Relaxed surfaces of BiAlTeO6 (P312)

Miller indices refer to the conventional cell with roughly a = 5.1 Å, c = 5.0 Å. A slab's termination, or an adsorbate's site, needn't be the most stable one. Unless it was free, the lattice is the bulk crystal's, which may come from another functional.

A (0001) slab (6 Al, 6 Bi, 36 O and 6 Te atoms), relaxed in r2SCAN:
54
Lattice="5.0777 0 0 0 8.7948 0 0 0 29.5177" pbc="T T F"
Bi 0.017 8.772 7.63
O 1.534 2.637 8.647
O 1.527 6.206 8.615
O 4.146 1.542 8.688
O 4.461 4.377 8.693
O 4.101 7.264 8.68
O 1.841 8.779 8.67
Al 0.022 2.973 9.698
Te 0.034 5.807 9.68
Te 2.485 1.517 9.787
Al 2.49 7.294 9.761
O 3.494 6.056 10.737
O 0.902 1.642 10.849
O 3.513 2.771 10.765
O 0.7 4.383 10.819
O 0.927 7.14 10.826
O 3.128 8.793 10.752
Bi 2.536 4.445 12.233
Bi 0.002 8.751 12.265
O 4.141 1.652 13.687
O 1.591 2.777 13.699
O 4.448 4.388 13.73
O 1.596 6.042 13.715
O 4.109 7.135 13.703
O 1.888 8.781 13.672
Te 2.543 1.465 14.736
Al 0.005 2.93 14.752
Te 5.074 5.862 14.782
Al 2.534 7.327 14.766
O 0.943 1.645 15.802
O 3.507 2.738 15.815
O 0.651 4.383 15.846
O 3.476 6.049 15.831
O 0.948 7.174 15.818
O 3.169 8.785 15.788
Bi 0.002 0.048 17.285
Bi 2.537 4.353 17.252
O 1.612 2.743 18.692
O 1.637 6.039 18.669
O 1.839 8.781 18.698
O 4.123 1.659 18.781
O 4.488 4.396 18.765
O 4.104 7.169 18.753
Te 0.054 5.915 19.731
Te 2.505 1.41 19.837
Al 0.049 2.897 19.757
Al 2.516 7.371 19.82
O 3.515 2.867 20.837
O 0.698 4.381 20.847
O 3.47 5.94 20.83
O 3.155 8.775 20.825
O 1.012 1.809 20.902
O 1.005 7.034 20.871
Bi 2.522 4.374 21.887

A (0001) slab (3 Al, 3 Bi, 18 O and 3 Te atoms), relaxed in r2SCAN with the first 9 atoms held:
27
Lattice="5.0777 0 0 -2.5388 4.3974 0 0 0 28.0656" pbc="T T F"
Bi 0 0 12.249
O -0.94 1.649 13.701
O 1.581 2.759 13.701
O -0.641 4.387 13.701
Te 2.539 1.466 14.759
Al 0 2.932 14.759
O 0.94 1.649 15.816
O -1.581 2.759 15.816
O 0.641 4.387 15.816
Bi 0 0 7.387
O -0.715 1.596 8.465
O 1.514 2.98 8.465
O -0.799 4.218 8.465
Al 0 2.932 9.63
Te 2.539 1.466 9.733
O 0.899 1.683 10.718
O -1.531 2.778 10.718
O 0.632 4.334 10.718
Bi 0 0 17.395
O 1.882 0.002 18.461
O 4.135 1.629 18.461
O 1.6 2.766 18.461
Te 2.539 1.466 19.71
Al 0 2.932 19.66
O 0.899 1.628 20.529
O -1.578 2.804 20.529
O 0.679 4.362 20.529

A (10-10) slab (3 Al, 3 Bi, 18 O and 3 Te atoms), relaxed in r2SCAN with the first 9 atoms held:
27
Lattice="5.0192 0 0 0 5.0777 0 0 0 26.1969" pbc="T T F"
Al 2.51 0 11.627
O 3.567 1.581 11.8
O 1.452 3.497 11.8
O 1.452 0.94 12.91
O 3.567 4.138 12.91
Te 2.51 2.539 13.093
Bi 0 0 14.559
O 3.567 1.898 14.57
O 1.452 3.18 14.57
O 1.599 1.063 7.333
O 3.42 4.015 7.333
Al 2.51 2.539 7.628
Te 2.51 0 8.635
O 3.68 1.559 8.581
O 1.34 3.519 8.581
O 1.487 0.681 10.142
O 3.532 4.397 10.142
Bi 0 2.539 10.224
Al 2.51 2.539 16.012
O 1.527 0.943 16.179
O 3.493 4.135 16.179
O 3.635 1.641 17.312
O 1.384 3.437 17.312
Te 2.51 0 17.577
Bi 0 2.539 18.736
O 1.38 0.749 18.856
O 3.64 4.328 18.856

A (11-22) slab (6 Al, 6 Bi, 36 O and 6 Te atoms), relaxed in r2SCAN:
54
Lattice="7.1397 0 0 0 8.7948 0 0 0 23.9865" pbc="T T F"
O 6.37 8.74 6.972
O 1.415 2.593 7.234
O 5.791 6.251 7.449
O 5.67 2.554 7.469
Te 0.05 1.481 7.696
O 1.489 6.174 7.67
Bi 3.499 0.011 7.767
Al 0.16 7.311 7.787
O 1.368 0.005 8.104
O 4.082 4.431 8.899
Bi 1.71 4.594 8.982
O 3.849 1.544 9.224
Al 5.258 2.94 9.244
Te 5.31 5.884 9.21
O 3.854 7.268 9.202
O 6.736 1.625 9.52
O 6.48 4.398 9.539
O 6.703 7.234 9.536
O 2.037 6.02 10.903
O 2.274 8.744 10.868
O 2.057 2.667 11.067
O 4.873 2.739 11.103
O 4.845 6.035 11.066
Al 3.472 7.308 11.109
Te 3.461 1.428 11.188
Bi 7.061 8.789 11.23
O 4.681 8.765 11.412
O 0.487 4.368 12.575
Bi 5.248 4.391 12.757
Te 1.708 5.825 12.799
O 0.324 1.638 12.92
Al 1.697 2.91 12.878
O 0.295 7.136 12.884
O 3.111 7.064 12.92
O 3.132 1.622 13.083
O 2.895 4.346 13.119
O 5.829 0 14.448
O 5.605 2.837 14.451
O 5.573 6.022 14.467
Al 7.05 7.337 14.742
Te 6.998 1.487 14.777
O 1.315 2.87 14.784
O 1.32 5.941 14.763
Bi 3.459 0.196 15.004
O 1.087 0.033 15.087
O 3.801 4.403 15.882
Al 5.009 2.913 16.2
Bi 1.67 4.408 16.219
O 3.68 1.776 16.316
Te 5.118 5.879 16.291
O 6.517 1.853 16.538
O 6.639 6.952 16.518
O 3.754 6.991 16.753
O 5.939 4.343 17.015

A (10-11) slab (4 Al, 4 Bi, 24 O and 4 Te atoms), relaxed in r2SCAN with the first 15 atoms held:
36
Lattice="5.0777 0 0 2.5388 6.6731 0 0 0 26.6119" pbc="T T F"
O 3.18 6.451 10.707
Al 2.539 4.697 11.105
O 1.599 3.056 11.373
Bi 2.539 0.878 11.656
O 6.036 5.379 11.931
Te 5.078 3.731 12.207
O 4.436 1.963 12.621
O 3.478 4.647 12.767
O 1.581 0.89 13.845
O 5.719 3.554 14.015
Al 5.078 1.799 14.412
O 4.138 0.158 14.681
Bi 2.539 4.653 14.964
O 3.497 2.481 15.239
Te 2.539 0.833 15.515
O 3.957 0.115 7.353
O 3.074 2.688 7.607
O 4.092 6.068 8.041
Al 2.536 1.056 8.069
Bi 4.768 3.644 8.284
O 0.839 1.654 8.677
Te 7.551 6.599 8.882
O 1.903 4.852 9.357
O 3.442 0.869 9.677
O 4.117 3.771 10.534
O 4.415 5.782 16.02
O 0.905 1.755 16.17
O 6.621 4.651 17.09
O 3.225 0.696 17.337
Al 5.093 5.61 17.79
O 4.175 3.916 18.026
Bi 5.143 1.737 18.201
O 3.514 6.218 18.615
Te 2.469 4.552 18.724
O 1.953 2.841 19.241
O 6.089 5.538 19.387
